Relaxed point defects in TeWCa2O8 (P2/c)

Each is one defect in a periodic cell, named by the atoms that it adds and removes. Nearby atoms may have rearranged, and its site needn't be the most stable one. Unless it was free, the lattice is the bulk crystal's, which may come from another functional.

One O vacancy (Ca16O63Te8W8), relaxed in r2SCAN:
95
Lattice="0.3249 0 -10.5344 0 11.3657 0 10.9462 0 -15.4097" pbc="T T T"
O 9.895 0.546 -23.714
O 9.544 3.366 -23.122
O 10.434 9.015 -23.133
O 9.982 6.189 -22.64
Ca 8.724 1.424 -21.883
W 8.753 7.228 -21.886
O 9.989 10.959 -21.03
O 9.629 8.099 -20.552
O 7.846 3.293 -20.538
O 10.425 2.418 -20.441
O 7.333 0.452 -20.169
O 9.93 5.186 -19.969
Ca 8.683 9.971 -19.274
W 8.652 4.2 -19.214
O 7.393 5.234 -18.477
O 9.994 0.441 -18.305
O 6.88 2.431 -18.035
O 9.444 3.274 -17.892
O 7.812 8.06 -17.944
O 10.424 8.981 -17.9
O 7.279 10.93 -17.539
O 9.847 6.107 -17.323
Ca 5.945 4.285 -16.707
Te 5.919 10.008 -16.74
Ca 8.621 1.439 -16.551
W 8.534 7.099 -16.619
O 4.544 10.933 -15.958
O 7.228 6.145 -15.859
O 9.876 10.878 -15.711
O 4.996 2.477 -15.368
O 6.654 8.973 -15.423
O 7.698 3.267 -15.272
O 9.3 8.078 -15.336
O 10.359 2.366 -15.12
O 7.071 0.445 -14.968
O 4.443 5.281 -14.932
O 9.733 5.23 -14.703
W 3.232 4.201 -14.183
Te 5.855 1.488 -14.087
Ca 5.836 7.097 -14.073
Ca 3.351 10.02 -14.111
Ca 8.448 9.948 -13.992
W 8.456 4.231 -13.95
O 4.55 0.502 -13.271
O 7.148 5.23 -13.255
O 4.069 3.315 -12.86
O 2.401 8.079 -12.932
O 6.704 2.441 -12.783
O 7.574 8.095 -12.68
O 4.944 8.965 -12.723
O 1.9 10.935 -12.501
O 4.443 6.181 -12.262
O 7.058 10.944 -12.296
W 3.167 7.203 -11.55
Ca 3.18 1.469 -11.538
Ca 5.798 4.315 -11.429
Te 5.803 9.945 -11.433
O 1.901 6.188 -10.813
O 7.18 6.204 -10.596
O 4.493 10.924 -10.622
O 1.408 8.936 -10.419
O 2.371 3.376 -10.259
O 3.972 8.117 -10.221
O 6.679 8.951 -10.166
O 4.892 2.432 -10.109
O 1.798 0.448 -9.923
O 4.421 5.256 -9.623
Ca 0.426 7.147 -9.022
Te 0.492 1.293 -8.932
W 3.114 4.274 -8.907
Ca 3.069 9.984 -8.937
Te 5.726 1.456 -8.808
Ca 5.722 7.12 -8.805
O 1.856 5.303 -8.146
O 4.416 0.476 -7.986
O 1.288 2.458 -7.75
O 3.884 3.315 -7.596
O 2.2 8.119 -7.602
O 4.804 8.994 -7.507
O 1.409 11.124 -7.449
O 4.318 6.17 -6.997
Ca 0.371 4.287 -6.399
Te 0.395 9.908 -6.358
Ca 2.967 1.471 -6.328
W 2.955 7.116 -6.323
O 1.597 6.239 -5.553
O 2.123 3.311 -5.002
O 3.545 8.158 -5.002
O 1.629 0.411 -4.603
Te 0.329 1.406 -3.772
Ca 0.261 6.966 -3.637
O 1.626 5.178 -2.893
O 1.188 2.411 -2.503
Te 0.255 9.964 -1.156
Ca 0.229 4.221 -1.038
